Relaxed structures from a DFT study of Al on Ga's site next to Li on Zn's site in InGaZnO4 (P2/m); Ga and Zn ordered in rows

They can include metastable forms, forms that only their symmetry keeps from distorting, and reference structures, such as a clean host or a free molecule. Many lattices were held, and may come from another functional. Learned potentials proposed many of the starting structures, and made any amorphous part.

A supercell with the defect (1 Al, 23 Ga, 24 In, 1 Li, 96 O and 23 Zn atoms, charge -1), relaxed in r2SCAN:
168
Lattice="-6.6269 -7.6318 8.5523 -6.6422 7.5823 -8.6074 -3.3892 -9.5682 -8.6349" pbc="T T T"
O -9.956 -1.872 -14.84
O -13.35 -5.808 -12.828
O -6.703 -5.781 -12.805
O -8.334 -2.935 -12.829
O -10.002 -5.785 -12.703
O -11.667 -2.932 -12.739
O -8.307 2.828 -12.682
In -10.005 -1.96 -11.789
In -11.677 -4.833 -11.714
In -8.358 -4.821 -11.697
In -6.694 -1.965 -11.69
In -8.349 0.892 -11.719
O -11.705 -6.751 -10.687
O -6.714 -3.878 -10.661
O -8.379 -1.024 -10.699
O -8.362 -6.728 -10.56
O -10.011 -3.862 -10.587
Zn -5.008 -6.761 -8.676
Zn -11.686 -6.739 -8.705
Zn -6.684 -3.872 -8.677
Zn -8.346 -1.01 -8.72
Ga -13.376 -9.615 -8.621
Ga -6.7 -9.598 -8.604
Ga -8.364 -6.734 -8.618
Ga -10.015 -3.873 -8.649
Ga -5.034 -1.005 -8.594
Ga -6.686 1.855 -8.599
O -13.393 -7.719 -8.424
O -6.749 -7.702 -8.405
O -8.405 -4.846 -8.423
O -10.047 -1.993 -8.421
O -6.716 3.736 -8.389
O -9.974 -7.657 -8.32
O -11.614 -4.8 -8.327
O -4.988 -4.805 -8.281
O -6.644 -1.928 -8.296
O -8.287 0.917 -8.296
O -13.354 -9.612 -6.474
O -8.383 -6.737 -6.466
O -10.031 -3.882 -6.461
O -11.683 -1.036 -6.471
O -9.961 -9.55 -6.363
O -6.749 -9.587 -6.445
O -15.06 -6.795 -6.428
O -11.604 -6.692 -6.37
O -3.4 -3.861 -6.438
O -13.255 -3.847 -6.378
O -5.047 -1.016 -6.44
O -6.697 1.836 -6.441
O -8.342 4.69 -6.418
Ga -15 -10.521 -6.26
O -4.918 -6.698 -6.295
O -6.616 -3.827 -6.345
O -8.271 -0.971 -6.331
O -9.918 1.882 -6.342
O -4.937 4.765 -6.303
Ga -8.343 -10.522 -6.165
Zn -4.996 -10.489 -6.158
Ga -9.989 -7.665 -6.166
Al -3.35 -7.65 -6.205
Ga -11.635 -4.808 -6.168
Zn -11.67 -10.543 -6.098
Zn -13.328 -7.677 -6.11
Zn -6.66 -7.649 -6.09
Zn -8.332 -4.803 -6.074
Ga -4.999 -4.813 -6.144
Zn -9.984 -1.95 -6.063
Ga -6.656 -1.94 -6.14
Ga -8.304 0.914 -6.14
Zn -6.639 3.775 -6.054
Zn -3.34 -1.929 -6.032
Zn -4.993 0.922 -6.048
O -3.361 -7.62 -4.271
O -8.358 -10.538 -4.22
O -9.995 -7.672 -4.223
O -11.643 -4.816 -4.224
O -5.011 -4.779 -4.201
O -13.293 -1.97 -4.224
O -6.657 -1.939 -4.196
O -8.305 0.915 -4.194
O -9.995 -13.399 -4.11
O -11.632 -10.538 -4.116
O -13.274 -7.671 -4.126
O -6.666 -7.642 -4.102
O -8.306 -4.787 -4.092
O -9.966 -1.928 -4.08
O -3.305 -1.902 -4.056
O -11.591 0.918 -4.091
O -4.968 0.94 -4.068
In -11.667 -12.454 -3.108
In -8.355 -12.443 -3.093
In -9.998 -9.583 -3.094
In -6.679 -9.57 -3.108
In -11.649 -6.722 -3.099
In -8.329 -6.711 -3.086
In -5 -6.703 -3.117
In -13.297 -3.867 -3.096
In -9.983 -3.851 -3.084
In -6.659 -3.844 -3.07
In -3.339 -3.827 -3.06
In -8.315 -0.988 -3.07
In -4.989 -0.977 -3.055
In -9.959 1.862 -3.063
In -6.641 1.876 -3.056
In -11.645 -0.991 -3.044
In -1.658 -0.956 -3.003
In -3.322 1.886 -3.044
O -11.7 -14.365 -2.101
O -6.71 -11.486 -2.085
O -8.352 -8.634 -2.084
O -10.004 -5.775 -2.081
O -3.368 -5.754 -2.071
O -11.654 -2.929 -2.072
O -5.017 -2.895 -2.05
O -6.667 -0.043 -2.052
O -8.363 -14.342 -1.963
O -10.003 -11.492 -1.966
O -11.655 -8.635 -1.982
O -5.004 -8.607 -1.985
O -13.309 -5.78 -1.988
O -6.656 -5.754 -1.961
O -8.313 -2.896 -1.95
O -1.684 -2.878 -1.919
O -9.954 -0.036 -1.936
O -3.338 -0.011 -1.917
Zn -6.688 -11.474 -0.101
Zn -8.331 -8.617 -0.099
Zn -9.986 -5.749 -0.098
Zn -3.344 -5.732 -0.09
Zn -11.644 -2.863 -0.09
Zn -4.99 -2.88 -0.065
Zn -6.644 -0.028 -0.067
Ga -8.391 -14.369 -0.022
Ga -10.01 -11.498 -0.021
Ga -5.018 -8.611 -0.042
Ga -6.668 -5.757 -0.019
Ga -8.322 -2.895 -0.005
Ga -1.684 -2.849 0.029
O -8.391 -12.472 0.183
O -10.044 -9.607 0.158
O -11.694 -6.75 0.157
O -5.051 -6.728 0.178
O -6.704 -3.871 0.186
O -8.35 -1.013 0.195
O -1.722 -0.992 0.25
O -6.621 -9.535 0.272
O -8.278 -6.677 0.278
O -9.931 -3.816 0.289
O -3.287 -3.805 0.32
O -11.579 -0.954 0.327
O -4.938 -0.944 0.322
O -9.964 -15.27 0.366
O -6.685 -5.769 2.135
O -8.332 -2.914 2.146
O -8.258 -8.575 2.224
O -9.912 -5.719 2.229
O -4.927 -2.844 2.271
Ga -6.642 -9.544 2.447
Ga -8.295 -6.688 2.443
Ga -9.949 -3.828 2.438
Zn -8.323 -12.437 2.495
Zn -4.984 -6.69 2.542
Zn -6.633 -3.837 2.547
Ga -3.306 -3.812 2.468
O -8.308 -6.691 4.377
In -6.633 -5.755 5.548
O -6.661 -7.644 6.538
Li -6.632 -7.621 8.489
